Relaxed structures from a DFT study of In(acac)3 adsorbed on hydroxylated α-Al2O3(0001), with 15.3 bridging OH per nm²

They can include metastable forms and reference structures, such as a clean host or a free molecule. Learned potentials proposed many of the starting structures, and made any amorphous part.

The free adsorbate (C15H21InO6), relaxed in r2SCAN+rVV10:
43
C15H21InO6
In -0.024 -0.063 0.05
C 0.306 0.959 -4.25
C 0.436 1.115 -2.761
O -0.001 0.132 -2.083
C 1.005 2.289 -2.248
C 1.201 2.602 -0.897
C 1.833 3.918 -0.539
O 0.894 1.871 0.097
H 0.824 0.049 -4.558
H 0.704 1.809 -4.8
H -0.748 0.824 -4.5
H 1.326 3.027 -2.969
H 2.738 3.728 0.041
H 2.078 4.52 -1.411
H 1.152 4.473 0.109
C -3.974 1.756 0.88
C -2.637 1.128 1.156
O -1.996 0.762 0.12
C -2.211 0.994 2.484
C -1.011 0.418 2.923
C -0.735 0.346 4.398
O -0.098 -0.072 2.186
H -4.586 1.05 0.316
H -4.497 2.051 1.786
H -3.83 2.63 0.241
H -2.881 1.361 3.248
H -1.544 0.754 5
H -0.561 -0.695 4.676
H 0.188 0.889 4.61
C -1.028 -4.343 -0.464
C -0.177 -3.119 -0.274
O -0.827 -2.035 -0.14
C 1.217 -3.257 -0.257
C 2.156 -2.232 -0.078
C 3.619 -2.578 -0.07
O 1.9 -0.998 0.088
H -1.643 -4.21 -1.356
H -0.442 -5.254 -0.558
H -1.712 -4.433 0.381
H 1.608 -4.257 -0.386
H 3.802 -3.641 -0.212
H 4.053 -2.255 0.878
H 4.12 -2.012 -0.857

A slab (Al49C15H42InO90), relaxed in r2SCAN+rVV10 with the first 35 atoms held:
197
Lattice="12.5758 0 0 -6.2879 10.891 0 0 0 31" pbc="T T F"
Al 0.001 0 5
Al 8.085 1.556 5
Al 3.594 3.112 5
Al -0.897 4.668 5
Al 7.187 6.224 5
Al 2.696 7.78 5
Al -1.796 9.335 5
O 11.002 0.59 5.137
O 1.299 1.069 5.137
O 3.871 1.453 5.137
O 6.511 2.146 5.137
O 9.383 2.625 5.137
O -0.621 3.009 5.137
O 2.019 3.702 5.137
O 4.892 4.181 5.137
O 7.464 4.565 5.137
O -2.472 5.258 5.137
O 0.401 5.737 5.137
O 2.972 6.121 5.137
O 5.612 6.814 5.137
O -4.091 7.293 5.137
O -1.519 7.677 5.137
O 1.121 8.369 5.137
O 3.994 8.848 5.137
O 6.565 9.233 5.137
O -3.37 9.925 5.137
O -0.498 10.404 5.137
O 2.074 10.789 5.137
Al 5.391 1.038 6.002
Al 0.899 2.594 6.002
Al 8.984 4.149 6.002
Al 4.492 5.705 6.002
Al 0.001 7.261 6.002
Al -4.49 8.817 6.002
Al 3.594 10.373 6.002
Al 2.696 0.518 6.281
Al 10.781 2.075 6.281
Al 6.289 3.631 6.28
Al 1.796 5.187 6.279
Al -2.694 6.742 6.282
Al 5.391 8.299 6.28
Al 0.899 9.854 6.282
O 4.276 0.065 7.282
O 6.787 0.566 7.286
O 9.601 0.934 7.281
O -0.215 1.619 7.281
O 2.296 2.114 7.274
O 5.109 2.488 7.283
O 7.867 3.173 7.282
O 10.379 3.666 7.281
O 0.612 4.044 7.278
O 3.373 4.735 7.275
O 5.89 5.226 7.275
O 8.696 5.597 7.279
O -1.113 6.29 7.278
O 1.399 6.783 7.277
O 4.207 7.157 7.278
O 6.972 7.844 7.277
O -3.09 8.338 7.281
O -0.283 8.713 7.28
O 2.48 9.402 7.279
O 4.994 9.893 7.279
O -4.772 10.266 7.28
Al 8.092 1.557 8.149
Al 3.588 3.111 8.142
Al 7.186 6.221 8.147
Al 2.694 7.78 8.15
Al -0.9 4.667 8.153
Al -1.793 9.334 8.156
Al -6.283 10.888 8.153
Al 5.388 1.041 8.617
Al 0.888 2.591 8.613
Al 8.984 4.148 8.617
Al 4.486 5.713 8.603
Al -0.003 7.259 8.612
Al -4.488 8.812 8.612
Al 3.598 10.374 8.612
O 8.353 0.117 9.448
O 4.684 4.076 9.441
O -2.279 5.155 9.449
O 11.192 0.475 9.469
O 1.119 0.962 9.466
O 3.865 1.674 9.46
O 6.696 2.051 9.507
O 9.178 2.519 9.487
O -0.626 3.228 9.466
O 2.196 3.586 9.464
O 7.454 4.758 9.469
O 0.216 5.632 9.466
O 2.971 6.346 9.463
O 5.803 6.702 9.452
O 8.302 7.178 9.462
O -1.516 7.899 9.472
O 1.307 8.254 9.466
O 3.812 8.743 9.467
O 6.572 9.451 9.466
O -3.186 9.806 9.477
O -0.685 10.298 9.464
Al 2.698 0.513 10.389
Al 10.79 2.07 10.424
Al 6.232 3.642 10.369
Al 1.794 5.187 10.382
Al -2.687 6.733 10.398
Al 5.399 8.289 10.38
Al 0.897 9.847 10.38
Al 12.56 0.019 10.722
Al 8.084 1.545 10.716
Al 3.558 3.123 10.708
Al -0.92 4.676 10.725
Al 7.183 6.232 10.716
Al 2.68 7.801 10.722
Al -1.811 9.348 10.733
O 9.622 1.082 11.544
O 10.507 3.561 11.546
O 6.035 5.107 11.538
O 8.725 5.757 11.526
O 6.935 0.449 11.584
O -0.413 1.53 11.633
O 2.459 1.995 11.628
O 5.104 2.687 11.571
O 0.631 4.209 11.56
O 3.175 4.659 11.612
H 3.929 5.275 11.602
O -1.305 6.202 11.639
O 1.553 6.672 11.614
H -0.548 6.812 11.649
O 4.221 7.317 11.569
O 6.774 7.753 11.626
O -2.934 8.219 11.623
H 7.533 8.361 11.637
O -0.267 8.886 11.578
O 2.278 9.329 11.612
O 5.164 9.764 11.624
H 3.02 9.957 11.613
O -4.764 10.435 11.584
O -2.208 10.882 11.621
H 4.831 0.61 11.654
H 0.319 2.166 11.673
H 8.474 3.7 11.681
O 7.733 3.063 11.812
H 7.262 0.154 12.438
H 2.902 1.718 12.436
H 1.954 6.381 12.437
H -2.548 7.882 12.436
H 5.62 9.452 12.41
H 9.753 1.171 12.493
H 5.102 3.013 12.483
H 10.502 3.405 12.5
H 0.775 4.451 12.474
H 6.17 4.914 12.469
H 8.801 5.793 12.487
H 4.406 7.562 12.476
H -0.068 9.138 12.483
H -4.641 10.78 12.469
H 3.813 9.756 13.829
H -4.502 7.925 13.938
H -2.244 10.392 13.877
In 7.529 2.892 14.017
O 5.539 3.897 14.025
H 3.101 4.735 14.02
H -0.964 5.144 14.005
O 7.877 5.231 14.044
O 8.648 0.953 14.128
O 9.701 3.326 14.134
O 5.912 1.406 14.269
H -0.309 3.552 14.393
C 2.039 10.678 14.525
C 5.887 0.194 14.629
C 5.097 4.906 14.674
C 7.226 6.129 14.654
C 3.181 9.722 14.719
C -0.894 4.385 14.794
C 0.727 10.258 14.773
C 7.95 7.422 14.902
H 2.841 8.702 14.893
C -1.767 10.501 14.858
C 3.628 4.878 14.969
C 5.882 5.995 15.048
C 10.293 3.896 15.099
H 0.573 9.239 15.102
H -3.631 7.207 15.3
H 3.922 0.308 15.444
H -1.73 9.532 15.355
H 3.282 5.782 15.469
H 3.409 4.008 15.593
H 5.415 6.81 15.584
H 7.413 8.085 15.579
H 3.78 10.058 15.569
H -0.391 4.802 15.665
O 7.599 3.097 16.144
C 9.757 4.095 16.38
C 8.492 3.694 16.827
H -2.184 4.593 17.101
C 8.103 3.974 18.252
H 7.224 4.623 18.252
H 7.806 3.039 18.731
H 8.9 4.442 18.825

A slab (Al49C15H42InO90), relaxed in r2SCAN+rVV10 with the first 35 atoms held:
197
Lattice="12.5758 0 0 -6.2879 10.891 0 0 0 31" pbc="T T F"
Al 0.001 0 5
Al 8.085 1.556 5
Al 3.594 3.112 5
Al -0.897 4.668 5
Al 7.187 6.224 5
Al 2.696 7.78 5
Al -1.796 9.335 5
O 11.002 0.59 5.137
O 1.299 1.069 5.137
O 3.871 1.453 5.137
O 6.511 2.146 5.137
O 9.383 2.625 5.137
O -0.621 3.009 5.137
O 2.019 3.702 5.137
O 4.892 4.181 5.137
O 7.464 4.565 5.137
O -2.472 5.258 5.137
O 0.401 5.737 5.137
O 2.972 6.121 5.137
O 5.612 6.814 5.137
O -4.091 7.293 5.137
O -1.519 7.677 5.137
O 1.121 8.369 5.137
O 3.994 8.848 5.137
O 6.565 9.233 5.137
O -3.37 9.925 5.137
O -0.498 10.404 5.137
O 2.074 10.789 5.137
Al 5.391 1.038 6.002
Al 0.899 2.594 6.002
Al 8.984 4.149 6.002
Al 4.492 5.705 6.002
Al 0.001 7.261 6.002
Al -4.49 8.817 6.002
Al 3.594 10.373 6.002
Al 2.696 0.52 6.281
Al 10.779 2.075 6.28
Al 6.288 3.631 6.283
Al 1.798 5.187 6.28
Al -2.695 6.742 6.282
Al 5.391 8.298 6.281
Al 0.9 9.854 6.279
O 4.276 0.063 7.28
O 6.787 0.556 7.278
O 9.597 0.933 7.276
O -0.219 1.622 7.277
O 2.297 2.114 7.279
O 5.102 2.486 7.281
O 7.869 3.179 7.279
O 10.381 3.672 7.279
O 0.613 4.045 7.278
O 3.378 4.732 7.279
O 5.892 5.225 7.281
O 8.7 5.602 7.281
O -1.115 6.288 7.28
O 1.4 6.78 7.276
O 4.21 7.154 7.277
O 6.971 7.845 7.28
O -3.093 8.345 7.285
O -0.281 8.713 7.279
O 2.481 9.399 7.276
O 4.992 9.895 7.275
O -4.77 10.268 7.284
Al 12.572 -0.001 8.147
Al 8.084 1.555 8.15
Al 2.7 7.776 8.146
Al -1.79 9.336 8.147
Al 3.591 3.11 8.157
Al -0.899 4.667 8.15
Al 7.188 6.225 8.154
Al 5.389 1.04 8.614
Al 0.892 2.6 8.607
Al 8.977 4.149 8.614
Al 4.492 5.697 8.613
Al 0.002 7.258 8.609
Al -4.489 8.823 8.619
Al 3.589 10.372 8.609
O 1.092 0.963 9.448
O -1.526 7.894 9.448
O 8.361 0.117 9.457
O 11.179 0.476 9.469
O 3.863 1.645 9.472
O 6.702 2.039 9.453
O 9.2 2.519 9.466
O -0.623 3.234 9.466
O 2.205 3.588 9.462
O 4.701 4.063 9.466
O 7.464 4.789 9.472
O -2.293 5.144 9.474
O 0.217 5.63 9.464
O 2.976 6.339 9.465
O 5.796 6.699 9.469
O 8.299 7.191 9.468
O 1.316 8.253 9.453
O 3.813 8.741 9.46
O 6.559 9.454 9.456
O -3.171 9.834 9.501
O -0.694 10.299 9.48
Al 2.644 0.535 10.37
Al 10.778 2.072 10.39
Al 6.285 3.624 10.402
Al 1.804 5.179 10.385
Al -2.698 6.737 10.396
Al 5.394 8.295 10.382
Al 0.91 9.846 10.387
Al 12.548 0.018 10.722
Al 8.063 1.573 10.717
Al 3.579 3.114 10.738
Al -0.918 4.686 10.719
Al 7.164 6.237 10.726
Al 2.679 7.797 10.712
Al -1.785 9.317 10.711
O 5.123 2.668 11.538
O -0.241 8.845 11.53
O -4.759 10.452 11.539
O 6.909 0.449 11.551
O 9.6 1.096 11.568
O -0.423 1.543 11.625
O 2.451 1.975 11.555
H 0.337 2.15 11.637
O 7.671 3.096 11.628
O -2.042 3.555 11.617
H 8.425 3.709 11.646
O 0.62 4.216 11.579
O 3.168 4.645 11.633
O 6.023 5.121 11.598
O 8.699 5.784 11.597
O -1.317 6.207 11.621
O 1.559 6.666 11.612
H -0.577 6.838 11.648
O 4.216 7.33 11.576
O 6.773 7.771 11.621
O -2.934 8.23 11.593
H 7.532 8.382 11.617
O 2.286 9.324 11.613
O 5.144 9.778 11.613
H 3.026 9.954 11.629
H 4.953 0.549 11.658
H 3.939 5.239 11.656
O -2.085 10.822 11.825
H 7.114 0.18 12.45
H -1.634 3.247 12.43
H 1.973 6.383 12.431
H -2.545 7.991 12.442
H 5.543 9.514 12.445
H 9.729 1.343 12.484
H 2.585 1.793 12.501
H 5.304 2.567 12.481
H 0.76 4.541 12.469
H 6.328 4.814 12.454
H 8.811 6.131 12.485
H 4.346 7.646 12.47
H -0.001 8.937 12.46
H -4.63 10.511 12.494
H 2.592 3.959 13.928
H 6.118 8.094 13.949
O 5.585 1.648 14.04
H 7.518 3.697 14.01
H -1.516 5.731 14.003
H 2.658 9.136 14.037
In -1.951 10.562 14.011
O 2.964 1.392 14.146
O -4.081 9.799 14.117
O 0.195 9.973 14.066
O -1.736 8.357 14.18
H 1.105 3.213 14.501
C -4.572 8.746 14.618
C 6.656 1.892 14.669
C -2.47 7.464 14.719
H 6.09 9.703 14.732
C 1.177 10.46 14.718
C 2.124 3.48 14.796
C 6.508 8.697 14.777
C 6.99 3.341 14.902
H 6.072 3.917 15.022
C -1.79 6.151 14.978
C -3.832 7.609 14.982
C 2.292 9.498 15.003
C 7.57 0.91 15.09
C 2.874 2.216 15.106
H 8.212 6.779 15.429
H -2.423 5.449 15.519
H -0.865 6.326 15.531
H 1.892 8.637 15.544
H 8.449 1.225 15.636
H 2.09 4.168 15.639
H 3.105 9.949 15.569
H 6.22 8.211 15.71
H 7.639 3.481 15.766
O -1.909 10.734 16.145
C 3.406 2.013 16.388
C 4.095 0.877 16.832
H 3.249 2.802 17.111
H 5.657 0.748 18.26
C 4.568 0.826 18.258
H -2.104 10.81 18.728
H 4.264 1.696 18.836

A slab (Al49C15H42InO90), relaxed in r2SCAN+rVV10 with the first 35 atoms held:
197
Lattice="12.5758 0 0 -6.2879 10.891 0 0 0 31" pbc="T T F"
Al 0.001 0 5
Al 8.085 1.556 5
Al 3.594 3.112 5
Al -0.897 4.668 5
Al 7.187 6.224 5
Al 2.696 7.78 5
Al -1.796 9.335 5
O 11.002 0.59 5.137
O 1.299 1.069 5.137
O 3.871 1.453 5.137
O 6.511 2.146 5.137
O 9.383 2.625 5.137
O -0.621 3.009 5.137
O 2.019 3.702 5.137
O 4.892 4.181 5.137
O 7.464 4.565 5.137
O -2.472 5.258 5.137
O 0.401 5.737 5.137
O 2.972 6.121 5.137
O 5.612 6.814 5.137
O -4.091 7.293 5.137
O -1.519 7.677 5.137
O 1.121 8.369 5.137
O 3.994 8.848 5.137
O 6.565 9.233 5.137
O -3.37 9.925 5.137
O -0.498 10.404 5.137
O 2.074 10.789 5.137
Al 5.391 1.038 6.002
Al 0.899 2.594 6.002
Al 8.984 4.149 6.002
Al 4.492 5.705 6.002
Al 0.001 7.261 6.002
Al -4.49 8.817 6.002
Al 3.594 10.373 6.002
Al 2.695 0.519 6.283
Al 10.781 2.074 6.281
Al 6.29 3.631 6.28
Al 1.798 5.187 6.28
Al -2.695 6.743 6.28
Al 5.391 8.299 6.282
Al 0.899 9.855 6.28
O 4.275 0.066 7.281
O 6.789 0.557 7.276
O 9.599 0.931 7.278
O -0.214 1.621 7.279
O 2.297 2.121 7.284
O 5.108 2.491 7.282
O 7.87 3.175 7.279
O 10.381 3.671 7.275
O 0.619 4.045 7.281
O 3.379 4.732 7.279
O 5.889 5.224 7.278
O 8.7 5.6 7.277
O -1.118 6.29 7.276
O 1.4 6.782 7.278
O 4.205 7.154 7.281
O 6.972 7.845 7.279
O -3.092 8.339 7.28
O -0.286 8.713 7.279
O 2.48 9.4 7.278
O 4.994 9.893 7.28
O -4.773 10.268 7.28
Al 8.087 1.551 8.149
Al -0.901 4.666 8.145
Al 7.188 6.221 8.148
Al 0.005 0.001 8.154
Al 3.598 3.114 8.151
Al 2.693 7.779 8.152
Al -1.798 9.336 8.154
Al 5.387 1.037 8.613
Al 0.903 2.596 8.618
Al 8.979 4.147 8.611
Al 4.492 5.707 8.61
Al -0.007 7.27 8.605
Al -4.492 8.817 8.615
Al 3.595 10.367 8.611
O 0.194 5.634 9.444
O 8.366 0.117 9.463
O 11.187 0.472 9.467
O 1.112 0.963 9.466
O 3.859 1.674 9.454
O 6.703 2.029 9.461
O 9.202 2.517 9.464
O -0.626 3.228 9.451
O 2.223 3.62 9.485
O 4.695 4.082 9.485
O 7.462 4.782 9.459
O -2.293 5.139 9.474
O 2.97 6.32 9.475
O 5.803 6.703 9.455
O 8.305 7.184 9.466
O -1.52 7.9 9.468
O 1.309 8.258 9.457
O 3.807 8.732 9.464
O 6.566 9.454 9.47
O -3.188 9.812 9.477
O -0.682 10.299 9.467
Al 2.693 0.52 10.411
Al 10.785 2.067 10.378
Al 6.295 3.617 10.397
Al 1.747 5.203 10.358
Al -2.691 6.738 10.392
Al 5.392 8.289 10.396
Al 0.904 9.848 10.383
Al 12.555 0.012 10.727
Al 8.071 1.573 10.718
Al 3.594 3.103 10.72
Al -0.92 4.676 10.717
Al 7.17 6.235 10.712
Al 2.686 7.791 10.727
Al -1.815 9.358 10.726
O 5.131 2.624 11.533
O 0.643 4.215 11.519
O 1.535 6.655 11.545
O 6.953 0.44 11.617
O 9.611 1.099 11.571
O -0.414 1.542 11.624
O 2.428 2.021 11.564
H 0.349 2.148 11.616
O 7.672 3.094 11.623
O -2.021 3.542 11.629
O 6.025 5.111 11.562
H 4.05 5.263 11.599
O 8.706 5.759 11.571
O -1.315 6.2 11.629
H -0.557 6.811 11.643
O 4.226 7.319 11.551
O 6.779 7.762 11.617
O -2.933 8.218 11.623
H 7.53 8.381 11.622
O -0.273 8.88 11.576
O 2.276 9.316 11.625
O 5.131 9.777 11.602
H 3.043 9.915 11.643
O -4.771 10.438 11.586
O -2.218 10.874 11.632
H 4.797 0.63 11.659
H 8.412 3.724 11.655
O 3.301 4.655 11.809
H 7.369 0.138 12.428
H -1.571 3.213 12.412
H -2.518 7.918 12.435
H 9.781 1.383 12.469
H 2.594 1.953 12.517
H 5.284 2.791 12.475
H 0.772 4.341 12.471
H 6.279 4.863 12.454
H 8.828 6.012 12.486
H 1.755 6.514 12.471
H 4.399 7.393 12.496
H -0.128 9.169 12.477
H 5.457 9.478 12.453
H -4.608 10.742 12.48
H 7.579 2.188 13.905
H -1.636 4.952 13.895
H 7.116 7.99 13.949
H 3.447 0.139 14.014
In 3.4 4.788 14.018
O 5.318 3.555 14.073
O 1.124 4.646 14.127
O 5.076 6.281 14.114
O 2.648 6.881 14.113
H 2.005 9.361 14.05
O 2.861 2.642 14.178
C 6.433 3.775 14.653
C 0.263 5.394 14.695
C 6.21 6.231 14.671
C 1.667 7.401 14.735
H 1.855 0.227 14.778
C 2.922 0.423 14.932
C 7.29 2.567 14.89
C -1.115 4.818 14.851
C 6.872 7.557 14.925
C 6.892 5.047 15.002
C 1.795 8.871 15.006
H -1.053 3.751 15.066
C 0.505 6.712 15.093
C 3.103 1.897 15.176
H 6.699 1.798 15.391
H 6.164 8.225 15.418
H 8.183 2.794 15.472
H 7.855 5.128 15.487
H 7.778 7.467 15.524
H 0.906 9.295 15.472
H -1.687 5.328 15.627
H -0.286 7.254 15.593
H 2.661 9.041 15.65
H -3.024 10.704 15.766
O 3.47 4.711 16.154
C 3.488 2.34 16.45
C 3.633 3.669 16.867
H 3.659 1.577 17.197
C 4.012 3.945 18.296
H 4.972 4.467 18.306
H 3.278 4.621 18.735
H 4.085 3.041 18.897

A slab (Al49C15H42InO90), relaxed in r2SCAN+rVV10 with the first 35 atoms held:
197
Lattice="12.5758 0 0 -6.2879 10.891 0 0 0 31" pbc="T T F"
Al 0.001 0 5
Al 8.085 1.556 5
Al 3.594 3.112 5
Al -0.897 4.668 5
Al 7.187 6.224 5
Al 2.696 7.78 5
Al -1.796 9.335 5
O 11.002 0.59 5.137
O 1.299 1.069 5.137
O 3.871 1.453 5.137
O 6.511 2.146 5.137
O 9.383 2.625 5.137
O -0.621 3.009 5.137
O 2.019 3.702 5.137
O 4.892 4.181 5.137
O 7.464 4.565 5.137
O -2.472 5.258 5.137
O 0.401 5.737 5.137
O 2.972 6.121 5.137
O 5.612 6.814 5.137
O -4.091 7.293 5.137
O -1.519 7.677 5.137
O 1.121 8.369 5.137
O 3.994 8.848 5.137
O 6.565 9.233 5.137
O -3.37 9.925 5.137
O -0.498 10.404 5.137
O 2.074 10.789 5.137
Al 5.391 1.038 6.002
Al 0.899 2.594 6.002
Al 8.984 4.149 6.002
Al 4.492 5.705 6.002
Al 0.001 7.261 6.002
Al -4.49 8.817 6.002
Al 3.594 10.373 6.002
Al 2.696 0.519 6.281
Al 10.78 2.074 6.281
Al 6.289 3.631 6.28
Al 1.797 5.187 6.28
Al -2.694 6.743 6.281
Al 5.39 8.299 6.282
Al 0.899 9.854 6.281
O 4.275 0.066 7.282
O 6.788 0.559 7.279
O 9.599 0.933 7.278
O -0.216 1.621 7.283
O 2.298 2.114 7.279
O 5.107 2.489 7.278
O 7.868 3.177 7.281
O 10.383 3.671 7.279
O 0.615 4.043 7.279
O 3.377 4.732 7.278
O 5.892 5.227 7.278
O 8.701 5.6 7.279
O -1.116 6.288 7.281
O 1.398 6.782 7.277
O 4.209 7.156 7.278
O 6.97 7.845 7.282
O -3.092 8.339 7.279
O -0.285 8.711 7.278
O 2.479 9.4 7.278
O 4.993 9.895 7.278
O -4.775 10.268 7.282
Al 3.596 3.111 8.146
Al 7.189 6.223 8.149
Al 2.695 7.78 8.15
Al 8.087 1.553 8.15
Al -0.896 4.667 8.151
Al -1.796 9.333 8.154
Al 6.287 10.888 8.155
Al 5.388 1.034 8.612
Al 0.895 2.591 8.611
Al 8.982 4.148 8.61
Al 4.49 5.71 8.609
Al -0.001 7.264 8.61
Al -4.496 8.82 8.614
Al 3.591 10.371 8.614
O 8.358 0.117 9.46
O 11.187 0.477 9.47
O 1.113 0.964 9.472
O 3.875 1.68 9.469
O 6.689 2.035 9.469
O 9.196 2.517 9.462
O -0.623 3.23 9.47
O 2.202 3.588 9.465
O 4.708 4.082 9.464
O 7.467 4.79 9.463
O -2.29 5.143 9.474
O 0.209 5.628 9.462
O 2.967 6.341 9.454
O 5.797 6.698 9.473
O 8.302 7.19 9.465
O -1.521 7.898 9.466
O 1.305 8.259 9.463
O 3.808 8.742 9.463
O 6.561 9.455 9.47
O -3.186 9.813 9.471
O -0.687 10.293 9.465
Al 2.699 0.519 10.389
Al 10.774 2.068 10.388
Al 6.294 3.629 10.375
Al 1.793 5.188 10.379
Al -2.692 6.744 10.385
Al 5.386 8.294 10.406
Al 0.898 9.848 10.398
Al 12.554 0.012 10.73
Al 8.06 1.559 10.721
Al 3.57 3.136 10.711
Al -0.919 4.683 10.723
Al 7.169 6.251 10.717
Al 2.676 7.797 10.717
Al -1.814 9.358 10.728
O 6.922 0.439 11.586
O 9.605 1.101 11.563
O -0.413 1.546 11.631
O 2.455 2.004 11.619
H 0.34 2.162 11.63
O 5.104 2.695 11.604
O 7.679 3.096 11.615
O -2.047 3.557 11.616
H 8.451 3.689 11.624
O 0.622 4.21 11.576
O 3.168 4.662 11.615
O 6.084 5.1 11.639
H 3.89 5.312 11.616
O 8.71 5.778 11.58
O -1.308 6.215 11.625
O 1.53 6.67 11.579
H -0.554 6.833 11.61
O 4.216 7.316 11.557
O 6.767 7.765 11.628
O -2.938 8.223 11.617
O -0.278 8.877 11.577
O 2.273 9.31 11.633
O 5.132 9.783 11.612
O -4.763 10.435 11.568
O -2.217 10.881 11.632
H 4.84 0.585 11.663
H 7.509 8.392 11.653
H 3.017 9.936 11.662
H 2.888 1.696 12.419
H 5.167 3.163 12.438
H -1.664 3.251 12.441
H 6.604 4.76 12.374
H 1.846 6.415 12.45
H -2.524 7.954 12.441
H 7.222 0.156 12.459
H 9.726 1.354 12.481
H 0.817 4.492 12.47
H 8.838 6.115 12.467
H 4.297 7.58 12.48
H -0.089 9.085 12.495
H 5.431 9.516 12.485
H -4.581 10.656 12.481
H 4.943 5.583 13.617
H 6.452 2.008 13.65
H -0.251 1.348 13.923
H -0.999 6.086 13.854
O 3.517 7.6 14.26
O 1.541 10.853 14.264
H 3.987 4.378 14.524
C 4.329 5.411 14.503
C 3.199 6.388 14.514
C 8.163 1.163 14.557
C 7.043 2.152 14.556
H 7.392 3.182 14.612
C 9.473 1.573 14.838
C 1.892 5.945 14.771
C 0.746 6.756 14.839
O 0.745 8.032 14.826
C 10.591 0.727 14.928
H 1.751 4.878 14.889
C -0.602 6.105 14.879
O 4.264 10.343 14.942
C -0.615 1.33 14.959
H 9.641 2.634 14.969
H -0.55 5.079 15.244
In 2.489 9.204 15.247
H -0.627 2.354 15.333
H 6.411 1.925 15.42
H 4.948 5.616 15.383
H -1.282 6.692 15.497
H 0.056 0.714 15.556
O 3.259 8.038 16.916
O 1.502 10.229 16.895
C 2.644 7.767 17.994
C 1.1 9.703 17.98
H 3.027 5.683 18.07
H -0.858 10.517 18.069
C 1.583 8.508 18.528
C 3.143 6.551 18.723
C 0.029 10.469 18.703
H 6.656 0.605 18.855
H 4.211 6.665 18.915
H 1.148 8.168 19.457
H 2.619 6.374 19.659
H -0.233 10.025 19.661

The free adsorbate (C15H21InO6), relaxed in r2SCAN+rVV10:
43
C15H21InO6
In -0.054 0 -0.039
C 3.991 -0.493 1.699
C 2.548 -0.084 1.607
O 1.977 -0.39 0.513
C 1.961 0.581 2.692
C 0.637 1.034 2.779
C 0.187 1.726 4.035
O -0.258 0.921 1.883
H 4.065 -1.571 1.543
H 4.445 -0.23 2.651
H 4.545 -0.017 0.887
H 2.593 0.762 3.549
H -0.65 1.171 4.462
H 0.978 1.818 4.774
H -0.19 2.718 3.777
C 0.506 3.907 -2.047
C -0.213 2.715 -1.48
O 0.545 1.825 -0.98
C -1.612 2.672 -1.545
C -2.439 1.639 -1.084
C -3.927 1.767 -1.251
O -2.059 0.564 -0.52
H 1.189 3.567 -2.828
H -0.17 4.654 -2.455
H 1.12 4.356 -1.264
H -2.103 3.518 -2.004
H -4.218 2.689 -1.749
H -4.295 0.912 -1.82
H -4.398 1.719 -0.267
C 0.457 -2.766 -3.455
C 0.105 -2.306 -2.069
O 0.233 -1.056 -1.875
C -0.327 -3.251 -1.128
C -0.714 -2.996 0.194
C -1.164 -4.143 1.055
O -0.73 -1.862 0.768
H 1.497 -2.502 -3.659
H 0.318 -3.835 -3.594
H -0.155 -2.22 -4.175
H -0.376 -4.278 -1.459
H -1.145 -5.096 0.533
H -2.176 -3.94 1.411
H -0.523 -4.196 1.937
